Relaxed structures from a DFT study of C on Si's site next to a vacancy of N in Si3N4 (P63/m)

They can include metastable forms and reference structures, such as a clean host or a free molecule. Learned potentials proposed many of the starting structures, and made any amorphous part.

A periodic cell (CN191Si143, charge +3), relaxed in r2SCAN:
335
Lattice="7.6054 -13.173 5.8123 -7.6054 -13.173 -5.8123 15.2108 0 -5.8123" pbc="T T T"
N 9.982 -13.377 -9.451
Si 5.198 -12.014 -9.473
N 6.602 -10.979 -9.543
N 10.018 -8.553 -9.474
N 10.386 -17.591 -9.449
Si 7.811 -15.858 -9.444
N 6.233 -15.143 -9.449
N 2.403 -13.381 -9.449
Si 9.824 -11.657 -9.436
N 7.603 -8.778 -8.053
Si 11.163 -17.071 -7.993
N 3.809 -15.364 -7.993
N 8.625 -15.36 -7.995
N 11.4 -15.365 -7.996
Si 5.4 -14.686 -7.997
Si 2.426 -14.328 -7.993
Si 10.012 -14.325 -7.991
N 5.236 -12.953 -8.014
N 8.973 -11.198 -8.005
Si 7.392 -10.494 -8.035
Si 9.194 -8.103 -8
N -5.246 -13.385 -6.552
N 6.589 -10.981 -6.565
Si 11.583 -22.459 -6.511
N 10.029 -21.734 -6.537
N 6.194 -19.969 -6.54
N 13.734 -19.901 -6.523
Si 8.978 -18.608 -6.537
Si 6.011 -18.241 -6.542
Si 13.617 -18.133 -6.509
N 2.786 -17.577 -6.537
N 7.602 -17.567 -6.541
N 10.387 -17.59 -6.536
Si 0.213 -15.837 -6.54
Si 7.812 -15.849 -6.539
N -1.378 -15.146 -6.536
N 6.233 -15.135 -6.542
N 13.821 -15.146 -6.541
N 2.405 -13.374 -6.544
N 9.983 -13.374 -6.543
Si -2.418 -12.043 -6.545
Si 5.192 -12.01 -6.55
Si 12.782 -12.013 -6.537
Si 2.215 -11.653 -6.541
Si 9.804 -11.65 -6.54
N -1.042 -10.987 -6.543
N 3.805 -10.976 -6.548
N 11.397 -10.976 -6.545
N 14.194 -11.007 -6.537
Si 4.016 -9.261 -6.539
Si 11.608 -9.261 -6.538
N 2.431 -8.56 -6.543
N 10.02 -8.559 -6.546
N 6.201 -6.796 -6.547
N 13.798 -6.803 -6.538
Si 8.982 -5.435 -6.534
Si 13.615 -5.081 -6.537
N 10.386 -4.422 -6.535
N 13.837 -1.994 -6.542
N 15.206 -21.963 -5.287
Si 15.044 -23.694 -5.193
N 7.61 -21.962 -5.082
N 12.436 -21.961 -5.099
Si 9.193 -21.277 -5.077
Si 6.239 -20.913 -5.092
Si 13.817 -20.927 -5.1
N 9.01 -19.557 -5.085
N 5.177 -17.79 -5.088
N 12.776 -17.75 -5.071
Si 3.607 -17.067 -5.097
Si 11.174 -17.066 -5.078
N -3.817 -15.361 -5.091
N 3.812 -15.356 -5.087
N 8.622 -15.354 -5.087
N 11.395 -15.357 -5.089
N 1.021 -15.329 -5.087
Si -2.222 -14.694 -5.091
Si 5.405 -14.677 -5.086
Si 12.986 -14.685 -5.081
Si -5.203 -14.334 -5.083
Si 2.434 -14.315 -5.089
Si 10.012 -14.319 -5.086
N -2.405 -12.968 -5.087
N 5.229 -12.951 -5.086
N 12.807 -12.964 -5.086
N 1.373 -11.207 -5.091
N 8.97 -11.203 -5.085
Si -0.209 -10.503 -5.085
Si 7.389 -10.494 -5.086
Si 15.001 -10.508 -5.084
N 0.007 -8.789 -5.092
N 4.822 -8.76 -5.087
N 7.602 -8.78 -5.087
N 12.415 -8.766 -5.085
N 15.204 -8.791 -5.084
Si 1.599 -8.111 -5.087
Si 9.192 -8.106 -5.085
Si 6.223 -7.741 -5.087
Si 13.821 -7.75 -5.085
N 9.011 -6.384 -5.083
N 12.781 -4.623 -5.086
Si 11.199 -3.916 -5.086
N 11.413 -2.196 -5.09
Si 13.008 -1.534 -5.092
Si 4.085 -22.49 -3.657
N 13.807 -19.973 -3.66
Si 1.384 -18.539 -3.668
Si -1.591 -18.134 -3.662
Si 9.82 -24.835 -3.633
N 6.566 -24.164 -3.635
N 11.414 -24.155 -3.649
Si 11.617 -22.442 -3.625
N 2.506 -21.693 -3.644
N 10.04 -21.73 -3.634
N 6.188 -19.967 -3.636
N -1.474 -19.9 -3.648
Si 8.981 -18.605 -3.63
Si 16.585 -18.597 -3.624
Si 6.014 -18.236 -3.636
Si 13.615 -18.235 -3.628
N 2.794 -17.565 -3.636
N 7.602 -17.565 -3.633
N 10.384 -17.586 -3.63
N 15.206 -17.56 -3.645
N 17.993 -17.595 -3.64
N 0.006 -17.525 -3.621
Si 0.217 -15.794 -3.633
Si 7.815 -15.847 -3.632
Si 15.414 -15.837 -3.632
N -1.389 -15.147 -3.631
N 6.234 -15.134 -3.63
N 13.829 -15.14 -3.635
N 2.409 -13.369 -3.635
N 9.986 -13.376 -3.629
N 17.622 -13.381 -3.628
Si -2.418 -12.016 -3.633
Si 5.193 -12.006 -3.624
Si 12.782 -12.019 -3.631
Si 9.805 -11.653 -3.631
Si 17.425 -11.665 -3.631
Si 2.216 -11.646 -3.635
N -3.804 -10.976 -3.649
N -1.016 -11.004 -3.633
N 3.807 -10.973 -3.628
N 6.591 -10.979 -3.607
N 11.399 -10.979 -3.626
N 14.195 -11.01 -3.63
Si -3.595 -9.261 -3.629
Si 4.015 -9.258 -3.634
Si 11.607 -9.264 -3.634
N 2.43 -8.562 -3.633
N 10.02 -8.561 -3.625
N 17.631 -8.564 -3.634
N -1.413 -6.802 -3.633
N 6.203 -6.797 -3.627
N 13.8 -6.8 -3.632
Si 1.383 -5.446 -3.633
Si 8.99 -5.43 -3.635
Si 16.583 -5.44 -3.636
Si 6.017 -5.071 -3.635
Si 13.614 -5.075 -3.634
N 2.783 -4.423 -3.633
N 7.607 -4.393 -3.628
N 10.389 -4.407 -3.632
N 15.207 -4.4 -3.632
Si 7.819 -2.677 -3.633
N 6.229 -1.979 -3.634
N 8.977 -24.381 -2.184
Si 7.396 -23.677 -2.182
N 7.604 -21.961 -2.184
N 4.805 -21.915 -2.181
N 12.431 -21.939 -2.186
Si 9.201 -21.281 -2.178
Si 2.213 -20.969 -2.18
Si 6.246 -20.901 -2.181
Si 13.826 -20.913 -2.188
Si -1.95 -20.51 -2.18
N 9.005 -19.559 -2.181
N 16.613 -19.554 -2.184
N 1.441 -19.505 -2.181
N -2.448 -17.809 -2.18
N 5.171 -17.798 -2.179
N 12.778 -17.801 -2.18
Si 3.607 -17.06 -2.18
Si 11.193 -17.088 -2.177
Si 18.797 -17.113 -2.176
N 3.815 -15.352 -2.177
N 8.624 -15.355 -2.178
N 11.405 -15.372 -2.178
N 19 -15.4 -2.182
N 1.022 -15.315 -2.179
N 16.223 -15.346 -2.181
Si -2.225 -14.68 -2.179
Si 5.411 -14.676 -2.175
Si 12.995 -14.694 -2.178
Si 2.439 -14.307 -2.18
Si 10.023 -14.333 -2.181
Si 17.634 -14.342 -2.178
N -2.404 -12.962 -2.181
N 12.808 -12.97 -2.178
N 5.239 -12.947 -2.157
N 1.381 -11.202 -2.177
N 8.975 -11.202 -2.165
N 16.604 -11.196 -2.178
Si -0.208 -10.506 -2.177
Si 15.002 -10.509 -2.181
N -2.797 -8.76 -2.181
N -0.003 -8.79 -2.18
N 4.825 -8.76 -2.174
N 12.412 -8.761 -2.178
N 15.202 -8.791 -2.176
Si 1.589 -8.114 -2.183
Si 9.196 -8.101 -2.171
Si 16.784 -8.112 -2.179
Si -1.384 -7.749 -2.178
Si 6.223 -7.739 -2.172
Si 13.819 -7.745 -2.181
N 1.409 -6.393 -2.18
N 9.017 -6.379 -2.175
N 16.63 -6.389 -2.179
N 5.178 -4.629 -2.179
N 12.781 -4.621 -2.181
Si 3.589 -3.93 -2.182
Si 11.202 -3.907 -2.184
N 3.801 -2.209 -2.177
N 8.625 -2.172 -2.18
Si 5.394 -1.54 -2.182
Si 7.396 -10.493 -2.137
N 7.605 -8.777 -2.12
N -0.865 -24.32 -0.963
N 3.776 -24.174 -0.77
Si 20.386 -12.07 -0.773
Si 2.198 -24.853 -0.712
Si 4.085 -22.489 -0.703
N 2.505 -21.693 -0.716
N 6.187 -19.969 -0.725
Si 8.987 -18.61 -0.726
Si 1.381 -18.541 -0.694
Si 6.015 -18.239 -0.724
Si 13.618 -18.244 -0.726
N 2.793 -17.568 -0.724
N 7.605 -17.57 -0.728
N 10.388 -17.59 -0.726
N 15.208 -17.566 -0.731
N 0.004 -17.526 -0.74
Si 7.819 -15.855 -0.728
Si 0.213 -15.795 -0.727
Si 15.417 -15.849 -0.726
N 6.237 -15.141 -0.722
N 13.832 -15.147 -0.727
N 2.413 -13.371 -0.721
N 9.991 -13.383 -0.72
N 17.618 -13.386 -0.727
Si 5.201 -12.007 -0.699
Si 12.793 -12.025 -0.728
Si 9.827 -11.664 -0.735
Si 17.423 -11.67 -0.726
Si 2.218 -11.649 -0.726
N 3.814 -10.976 -0.709
N 11.41 -10.98 -0.711
N 14.199 -11.011 -0.727
N 19.045 -10.99 -0.744
Si 4.009 -9.263 -0.734
Si 11.615 -9.265 -0.73
N 2.429 -8.562 -0.724
N 10.019 -8.556 -0.698
N 6.206 -6.8 -0.699
Si 1.377 -5.446 -0.729
Si 8.991 -5.418 -0.738
Si 6.017 -5.062 -0.731
N -0.003 -4.409 -0.726
N 2.778 -4.421 -0.729
N 7.607 -4.386 -0.715
Si 0.21 -2.699 -0.727
N 6.605 -10.975 -0.629
N 1.402 -24.36 0.715
N 4.847 -21.961 0.735
Si 1.581 -21.258 0.71
Si 6.244 -20.916 0.731
N 9.011 -19.562 0.724
N 1.376 -19.544 0.713
N 5.179 -17.793 0.728
N 12.783 -17.796 0.727
Si 3.606 -17.076 0.737
Si 11.196 -17.096 0.728
N 3.812 -15.361 0.731
N 8.623 -15.359 0.729
N 11.403 -15.374 0.735
N 16.229 -15.35 0.725
N 1.019 -15.332 0.729
Si 5.41 -14.7 0.733
Si 12.997 -14.704 0.726
Si 2.43 -14.323 0.728
Si 10.021 -14.344 0.724
Si 17.633 -14.337 0.728
N 12.807 -12.975 0.728
N 20.464 -12.962 0.694
N 1.389 -11.199 0.733
N 9.009 -11.191 0.737
N 16.595 -11.204 0.724
Si 15.003 -10.505 0.723
N 4.83 -8.782 0.74
N 12.453 -8.789 0.717
Si 1.577 -8.112 0.719
Si 9.189 -8.083 0.741
Si 6.214 -7.753 0.74
N 1.409 -6.39 0.727
N 8.991 -6.368 0.737
N 5.174 -4.577 0.711
Si 3.569 -3.902 0.717
N 1.014 -2.189 0.725
N 5.256 -12.958 0.758
Si 7.443 -10.52 0.834
N 7.604 -8.788 0.928
Si 6.014 -18.25 2.182
N 7.606 -17.581 2.18
Si 7.82 -15.871 2.178
N 6.234 -15.167 2.182
N 9.971 -13.389 2.191
Si 5.177 -12.067 2.227
Si 12.794 -12.047 2.182
Si 9.805 -11.684 2.164
N 3.837 -10.987 2.198
N 11.383 -11.003 2.221
Si 3.976 -9.283 2.151
N 6.741 -11.146 2.416
N 5.175 -17.801 3.632
N 8.622 -15.369 3.633
Si 5.384 -14.761 3.632
Si 10.021 -14.36 3.633
N 5.167 -13.037 3.632
N 12.812 -12.986 3.632
C 7.431 -11.17 3.632
N 8.806 -11.234 3.632
N 4.779 -8.74 3.632

A periodic cell (CN191Si143, charge +1), relaxed in r2SCAN:
335
Lattice="7.6054 -13.173 5.8123 -7.6054 -13.173 -5.8123 15.2108 0 -5.8123" pbc="T T T"
Si 5.188 -12.014 -9.469
N 6.595 -10.995 -9.526
N 10 -8.569 -9.462
N 10.393 -17.585 -9.444
Si 7.817 -15.855 -9.444
N 6.236 -15.14 -9.449
N 2.402 -13.377 -9.447
N 9.995 -13.386 -9.447
Si 9.819 -11.666 -9.435
Si 11.203 -17.088 -7.992
N 3.809 -15.365 -7.995
N 8.625 -15.354 -7.993
N 11.41 -15.37 -7.994
Si 5.4 -14.687 -7.996
Si 2.426 -14.327 -7.993
Si 10.026 -14.335 -7.99
N 5.225 -12.957 -8.01
N 8.969 -11.211 -8
Si 7.388 -10.499 -8.029
N 7.596 -8.784 -8.025
Si 9.187 -8.106 -7.997
Si 11.667 -22.413 -6.56
N 6.584 -10.988 -6.559
N 10.068 -21.726 -6.55
N 6.191 -19.972 -6.534
N 13.846 -19.961 -6.54
Si 8.989 -18.605 -6.54
Si 6.015 -18.244 -6.539
Si 13.63 -18.237 -6.543
N 2.788 -17.578 -6.539
N 7.606 -17.567 -6.54
N 10.392 -17.585 -6.541
Si 0.213 -15.842 -6.539
Si 7.816 -15.85 -6.539
N -1.373 -15.134 -6.54
N 6.236 -15.134 -6.541
N 13.836 -15.132 -6.539
N -5.237 -13.385 -6.548
N 2.399 -13.375 -6.543
N 9.995 -13.381 -6.54
Si -2.446 -12.011 -6.546
Si 5.183 -12.012 -6.547
Si 12.785 -12.016 -6.536
Si 2.205 -11.652 -6.541
Si 9.807 -11.657 -6.539
N -1.043 -10.994 -6.542
N 3.797 -10.976 -6.545
N 11.399 -10.978 -6.542
N 14.195 -11.002 -6.533
Si 4.003 -9.259 -6.541
Si 11.61 -9.261 -6.541
N 2.413 -8.565 -6.542
N 10.022 -8.56 -6.543
N 6.197 -6.795 -6.542
N 13.8 -6.804 -6.539
Si 8.984 -5.434 -6.537
Si 13.62 -5.08 -6.537
N 10.389 -4.419 -6.535
N 13.841 -1.991 -6.541
Si 15.038 -23.7 -5.176
N 15.186 -21.982 -5.199
N 7.604 -21.957 -5.095
N 12.439 -21.944 -5.087
Si 9.204 -21.282 -5.096
Si 6.213 -20.918 -5.08
Si 13.824 -20.909 -5.097
N 9.017 -19.558 -5.09
N 5.181 -17.786 -5.087
N 12.785 -17.798 -5.091
Si 3.601 -17.073 -5.09
Si 11.2 -17.089 -5.088
N -3.803 -15.37 -5.094
N 3.811 -15.358 -5.09
N 8.626 -15.353 -5.086
N 11.409 -15.371 -5.086
N 1.021 -15.337 -5.088
Si -2.214 -14.684 -5.089
Si 5.402 -14.682 -5.087
Si 12.998 -14.69 -5.085
Si -5.188 -14.339 -5.084
Si 2.427 -14.322 -5.088
Si 10.026 -14.331 -5.086
N -2.42 -12.958 -5.093
N 5.221 -12.955 -5.086
N 12.811 -12.965 -5.083
N 1.365 -11.205 -5.089
N 8.971 -11.207 -5.085
Si -0.221 -10.503 -5.088
Si 7.388 -10.498 -5.086
Si 15.01 -10.503 -5.081
N -0.021 -8.787 -5.089
N 4.813 -8.759 -5.088
N 7.6 -8.782 -5.085
N 12.425 -8.767 -5.086
N 15.224 -8.787 -5.074
Si 1.577 -8.114 -5.087
Si 9.192 -8.107 -5.084
Si 13.835 -7.75 -5.083
Si 6.218 -7.742 -5.087
N 9.012 -6.382 -5.083
N 12.785 -4.621 -5.086
Si 11.202 -3.913 -5.086
N 11.415 -2.192 -5.089
Si 13.01 -1.528 -5.092
Si 9.816 -24.827 -3.631
N 6.57 -24.168 -3.639
N 11.41 -24.153 -3.643
Si 3.957 -22.412 -3.613
Si 11.613 -22.435 -3.637
N 2.336 -21.761 -3.594
N 10.029 -21.735 -3.637
N -1.363 -19.961 -3.63
N 6.19 -19.965 -3.632
N 13.812 -19.971 -3.641
Si 1.39 -18.577 -3.637
Si 8.988 -18.608 -3.635
Si 16.591 -18.606 -3.634
Si -1.58 -18.238 -3.628
Si 6.014 -18.239 -3.634
Si 13.623 -18.241 -3.637
N 2.791 -17.563 -3.638
N 7.606 -17.566 -3.634
N 10.391 -17.588 -3.634
N 15.214 -17.561 -3.634
N 17.996 -17.591 -3.637
N 0.004 -17.545 -3.636
Si 0.211 -15.83 -3.634
Si 7.817 -15.849 -3.634
Si 15.422 -15.843 -3.632
N -1.375 -15.126 -3.636
N 6.236 -15.134 -3.631
N 13.835 -15.142 -3.632
N 2.401 -13.373 -3.634
N 9.996 -13.381 -3.631
N 17.627 -13.368 -3.629
Si -2.428 -12.016 -3.632
Si 5.186 -12.011 -3.625
Si 12.789 -12.017 -3.63
Si 2.209 -11.651 -3.635
Si 9.81 -11.656 -3.633
Si 17.449 -11.642 -3.632
N -3.811 -10.976 -3.644
N -1.025 -11 -3.632
N 3.801 -10.975 -3.631
N 6.587 -10.987 -3.611
N 11.404 -10.978 -3.627
N 14.202 -11.006 -3.628
Si -3.616 -9.258 -3.643
Si 4.007 -9.259 -3.633
Si 11.615 -9.261 -3.629
N 2.417 -8.565 -3.633
N 10.026 -8.56 -3.627
N 17.68 -8.553 -3.618
N -1.423 -6.803 -3.638
N 6.198 -6.795 -3.63
N 13.803 -6.8 -3.63
Si 1.386 -5.444 -3.632
Si 8.99 -5.429 -3.632
Si 16.596 -5.434 -3.631
Si 6.018 -5.069 -3.632
Si 13.62 -5.074 -3.632
N 2.786 -4.419 -3.632
N 7.608 -4.389 -3.633
N 10.392 -4.407 -3.633
N 15.212 -4.397 -3.634
Si 7.818 -2.671 -3.633
N 6.233 -1.962 -3.632
N 8.969 -24.378 -2.183
Si 7.382 -23.673 -2.182
N 7.589 -21.957 -2.185
N 4.784 -21.914 -2.18
N 12.419 -21.935 -2.184
Si 9.185 -21.283 -2.184
Si 1.412 -21.246 -2.181
Si -1.174 -20.93 -2.179
Si 6.207 -20.913 -2.181
Si 13.821 -20.915 -2.184
N 9.012 -19.558 -2.182
N 16.618 -19.555 -2.181
N 1.441 -19.506 -2.181
N -2.421 -17.789 -2.18
N 5.179 -17.784 -2.18
N 12.785 -17.795 -2.184
Si 3.598 -17.074 -2.18
Si 11.199 -17.091 -2.181
Si 18.798 -17.107 -2.178
N 3.811 -15.357 -2.178
N 8.626 -15.354 -2.179
N 11.409 -15.373 -2.177
N 19.002 -15.393 -2.178
N 1.02 -15.332 -2.179
N 16.228 -15.338 -2.179
Si -2.212 -14.687 -2.18
Si 5.403 -14.684 -2.176
Si 12.999 -14.693 -2.179
Si 2.427 -14.321 -2.18
Si 10.027 -14.335 -2.182
Si 17.638 -14.328 -2.179
N -2.403 -12.962 -2.18
N 5.23 -12.955 -2.162
N 12.812 -12.967 -2.178
N 1.376 -11.203 -2.178
N 8.975 -11.209 -2.171
N 16.617 -11.188 -2.178
Si -0.212 -10.504 -2.177
Si 15.016 -10.502 -2.18
N -2.802 -8.762 -2.19
N -0.006 -8.788 -2.176
N 4.819 -8.763 -2.178
N 12.42 -8.762 -2.169
N 15.222 -8.784 -2.178
Si 1.588 -8.115 -2.176
Si 9.193 -8.103 -2.173
Si 16.816 -8.105 -2.179
Si -1.39 -7.75 -2.183
Si 6.22 -7.742 -2.176
Si 13.832 -7.747 -2.175
N 1.413 -6.391 -2.178
N 9.019 -6.379 -2.178
N 16.622 -6.383 -2.179
N 5.183 -4.623 -2.176
N 12.785 -4.619 -2.18
Si 3.596 -3.923 -2.178
Si 11.203 -3.909 -2.181
N 3.805 -2.202 -2.18
N 8.627 -2.172 -2.181
Si 5.395 -1.517 -2.18
Si 7.393 -10.497 -2.143
N 7.602 -8.782 -2.145
N -0.863 -24.327 -0.958
N 3.753 -24.144 -0.769
N 2.331 -21.763 -0.767
Si 20.385 -12.056 -0.774
Si 2.192 -24.847 -0.708
Si 3.951 -22.413 -0.749
N 6.185 -19.966 -0.729
Si 1.389 -18.579 -0.723
Si 8.988 -18.61 -0.727
Si 6.012 -18.24 -0.728
Si 13.62 -18.241 -0.729
N 2.79 -17.563 -0.722
N 7.606 -17.569 -0.726
N 10.391 -17.589 -0.726
N 15.211 -17.562 -0.728
N 0.005 -17.546 -0.722
Si 7.818 -15.854 -0.728
Si 0.212 -15.831 -0.726
Si 15.421 -15.844 -0.726
N 6.238 -15.138 -0.722
N 13.835 -15.137 -0.723
N 2.407 -13.373 -0.724
N 9.997 -13.385 -0.724
N 17.624 -13.37 -0.726
Si 5.195 -12.013 -0.703
Si 12.793 -12.017 -0.728
Si 2.218 -11.651 -0.727
Si 9.826 -11.664 -0.737
Si 17.446 -11.643 -0.724
N 3.813 -10.979 -0.716
N 11.409 -10.976 -0.716
N 14.201 -11.005 -0.729
N 19.059 -10.966 -0.737
Si 4.016 -9.263 -0.723
Si 11.605 -9.256 -0.717
N 2.433 -8.562 -0.722
N 10.009 -8.567 -0.71
N 6.209 -6.798 -0.719
Si 1.388 -5.444 -0.724
Si 8.993 -5.426 -0.727
Si 6.021 -5.069 -0.722
N 0.003 -4.408 -0.725
N 2.787 -4.418 -0.725
N 7.61 -4.387 -0.725
Si 0.216 -2.696 -0.725
N 6.601 -10.993 -0.646
N 1.382 -24.396 0.726
N 4.772 -21.922 0.703
Si 1.568 -21.278 0.706
Si 6.2 -20.92 0.718
N 1.406 -19.555 0.72
N 9.013 -19.561 0.725
N 5.181 -17.787 0.728
N 12.786 -17.791 0.727
Si 3.6 -17.076 0.73
Si 11.199 -17.091 0.727
N 3.812 -15.357 0.734
N 8.624 -15.358 0.729
N 11.406 -15.37 0.734
N 1.022 -15.336 0.73
N 16.232 -15.344 0.725
Si 5.408 -14.697 0.734
Si 12.997 -14.688 0.729
Si 2.427 -14.321 0.729
Si 10.023 -14.338 0.725
Si 17.636 -14.327 0.726
N 12.797 -12.961 0.731
N 20.458 -12.96 0.695
N 1.395 -11.195 0.732
N 8.993 -11.22 0.726
N 16.597 -11.196 0.723
Si 15.003 -10.501 0.724
N 4.84 -8.772 0.73
N 12.39 -8.75 0.749
Si 1.609 -8.112 0.737
Si 9.18 -8.102 0.745
Si 6.223 -7.736 0.738
N 1.419 -6.389 0.732
N 9.017 -6.379 0.73
N 5.181 -4.625 0.731
Si 3.596 -3.918 0.727
N 1.019 -2.185 0.725
N 5.253 -12.957 0.758
Si 7.438 -10.525 0.816
N 7.587 -8.807 0.838
Si 6.013 -18.25 2.178
N 7.607 -17.58 2.182
Si 7.821 -15.869 2.179
N 6.237 -15.163 2.183
N 9.975 -13.384 2.19
Si 5.177 -12.055 2.227
Si 12.77 -12.011 2.182
Si 9.801 -11.672 2.161
N 3.852 -10.965 2.193
N 11.364 -10.97 2.219
Si 4.066 -9.241 2.202
N 6.745 -11.152 2.41
N 5.179 -17.797 3.634
N 8.627 -15.366 3.633
Si 5.386 -14.752 3.633
Si 10.026 -14.351 3.633
N 5.167 -13.031 3.632
N 12.792 -12.964 3.63
N 8.8 -11.257 3.633
C 7.429 -11.175 3.632
N 4.965 -8.783 3.635
